Relaxed structures from a DFT study of HF adsorbed on amorphous HfO2 with 6.7 F per nm²

They can include metastable forms and reference structures, such as a clean host or a free molecule. Learned potentials proposed many of the starting structures, and made any amorphous part.

A slab (F9H7Hf28O55), relaxed in r2SCAN+rVV10 with the first 49 atoms held:
99
Lattice="11.0452 0 0 -0.3012 10.8186 0 0 0 30" pbc="T T F"
H 3.936 6.808 5
O 4.146 7.473 5.655
H 0.503 1.544 6.021
H 2.618 3.776 6.006
O 1.034 0.885 6.479
O 1.971 3.436 6.627
H 6.892 8.544 6.691
O 1.544 9.102 6.869
O 9.528 8.735 7.066
Hf 3.057 7.979 7.209
H 4.377 10.627 7.22
O 2.018 6.307 7.3
O 4.565 9.685 7.311
O 6.901 8.257 7.61
Hf -0.088 9.996 7.559
O 10.165 4.413 7.75
Hf 2.333 1.742 7.914
O 4.261 1.958 7.916
Hf 1.026 4.792 7.981
H 6.879 6.044 7.958
O 9.872 0.572 8.287
O 6.962 5.309 8.578
O 7.571 2.533 8.751
Hf 8.725 8.243 8.782
O 1.72 0.124 8.932
Hf 5.617 9.168 9.042
O 1.548 3.061 9.13
Hf 8.717 4.309 9.109
O 3.958 7.954 9.117
Hf 5.618 2.347 9.356
O 9.403 6.454 9.389
O 10.53 9.066 9.431
O 5.564 0.263 9.567
Hf 8.797 1.012 9.78
O 7.66 9.826 9.836
O 0.983 5.385 9.872
O 5.046 4.194 9.951
O 6.887 7.56 9.973
O 9.74 2.813 10.215
Hf 6.206 5.764 10.69
O 1.466 8.172 10.661
Hf 0.733 10.249 10.7
Hf -0.152 6.857 10.828
Hf 0.517 3.438 10.92
O 7.726 4.499 10.956
O 4.279 2.079 11.061
O 6.846 1.814 11.203
Hf 3.387 7.977 11.179
O 5.192 9.052 11.168
O 9.897 0.182 11.302
O 0.954 1.488 11.342
O 4.178 6.145 11.359
O 10.295 5.043 11.603
O 2.748 10.176 11.568
Hf 5.186 0.317 11.669
Hf 4.029 3.958 11.809
O 9.409 8.097 11.798
Hf 7.379 8.74 11.784
O 2.039 4.115 12.18
O 6.844 6.859 12.401
Hf 7.381 3.198 12.601
O 5.776 4.409 12.639
O 0.377 9.891 12.72
O 6.652 10.424 12.663
O 0.393 6.854 12.938
Hf 10.719 1.081 12.969
O -0.058 3.139 13.209
O 2.969 8.086 13.235
O 8.779 1.777 13.393
O 4.351 0.197 13.52
O 3.77 2.772 13.539
Hf 10.297 5.11 13.588
O 8.311 4.729 13.73
Hf 10.145 8.501 13.74
Hf 2.193 10.096 13.732
O 7.975 8.61 13.924
O 1.499 1.192 14.007
O 6.354 1.996 14.026
Hf 1.901 3.304 14.111
Hf 7.5 6.592 14.245
Hf 7.634 0.448 14.392
O 3.321 5.185 14.405
Hf 1.928 6.841 14.418
O 9.673 10.487 14.457
O 9.51 6.755 14.65
O 0.851 5.01 14.827
F 5.512 7.143 14.816
O 0.947 8.585 14.859
Hf 4.52 1.609 14.964
H 9.613 10.732 15.4
F 2.927 10.813 15.615
F 5.962 0.225 15.689
F 5.134 3.508 15.841
Hf 4.646 5.508 15.81
F 2.802 2.612 15.87
F 6.776 5.497 15.885
F 3.182 7.081 16.055
F 8.483 0.581 16.177
F 4.232 5.333 17.645
